Relaxed structures: Y3GaN

Superlattices of Y3GaN and Y3GaC were built with (001) interfaces. Each has n planes of N and then n of C, and n was varied. Indices refer to the conventional cell of the ordered crystal (Pm-3m). Each stands free: its atoms and lattice relaxed, so the two kinds of layer share one in-plane lattice. The two pure crystals are given unstrained, in the same structure.

Y3GaN (Pm-3m), relaxed in PBEsol (VASP):
{"group": "Pm-3m", "cell": {"a": 4.692}, "sites": [["Ga", "1a", 0, 0, 0], ["N", "1b", 0.5, 0.5, 0.5], ["Y", "3c", 0, 0.5, 0.5]]}

Y6Ga2CN (P4/mmm), 1 + 1 superlattice, relaxed in PBEsol (VASP):
{"group": "P4/mmm", "cell": {"a": 4.748, "c": 9.501}, "sites": [["C", "1c", 0.5, 0.5, 0], ["Ga", "2g", 0, 0, 0.2544], ["N", "1d", 0.5, 0.5, 0.5], ["Y", "2e", 0, 0.5, 0.5], ["Y", "2f", 0, 0.5, 0], ["Y", "2h", 0.5, 0.5, 0.2516]]}

Y6Ga2CN (P4/mmm), 2 + 2 superlattice, relaxed in r2SCAN (VASP):
{"group": "P4/mmm", "cell": {"a": 4.797, "c": 19.182}, "sites": [["C", "2h", 0.5, 0.5, 0.1275], ["Ga", "1a", 0, 0, 0], ["Ga", "1b", 0, 0, 0.5], ["Ga", "2g", 0, 0, 0.2549], ["N", "2h", 0.5, 0.5, 0.3773], ["Y", "1c", 0.5, 0.5, 0], ["Y", "1d", 0.5, 0.5, 0.5], ["Y", "2h", 0.5, 0.5, 0.2522], ["Y", "4i", 0, 0.5, 0.1259], ["Y", "4i", 0, 0.5, 0.3761]]}

Y6Ga2CN (P4/mmm), 2 + 2 superlattice, relaxed in PBEsol (VASP):
{"group": "P4/mmm", "cell": {"a": 4.749, "c": 18.999}, "sites": [["C", "2h", 0.5, 0.5, 0.1273], ["Ga", "1a", 0, 0, 0], ["Ga", "1b", 0, 0, 0.5], ["Ga", "2g", 0, 0, 0.2547], ["N", "2h", 0.5, 0.5, 0.3771], ["Y", "1c", 0.5, 0.5, 0], ["Y", "1d", 0.5, 0.5, 0.5], ["Y", "2h", 0.5, 0.5, 0.2524], ["Y", "4i", 0, 0.5, 0.1259], ["Y", "4i", 0, 0.5, 0.3761]]}

Y3GaC (Pm-3m), unstable to distortion according to a learned potential, relaxed in r2SCAN (VASP):
{"group": "Pm-3m", "cell": {"a": 4.855}, "sites": [["C", "1b", 0.5, 0.5, 0.5], ["Ga", "1a", 0, 0, 0], ["Y", "3c", 0, 0.5, 0.5]]}
